Relaxed surfaces of HfO2Se4W2 (P-3m1)

Miller indices refer to the conventional cell with roughly a = 3.3 Å, c = 17.5 Å. A slab's termination, or an adsorbate's site, needn't be the most stable one. Unless it was free, the lattice is the bulk crystal's, which may come from another functional.

A (0001) slab (HfO2Se4W2), relaxed in r2SCAN+rVV10:
9
Lattice="3.2731 0 0 -1.6366 2.8346 0 0 0 29.5052" pbc="T T F"
Se 0 1.89 7.499
W 1.637 0.945 9.172
Se 0 1.89 10.846
O 1.637 0.945 13.816
Hf 0 0 14.753
O 0 1.89 15.689
Se 1.637 0.945 18.659
W 0 1.89 20.333
Se 1.637 0.945 22.006
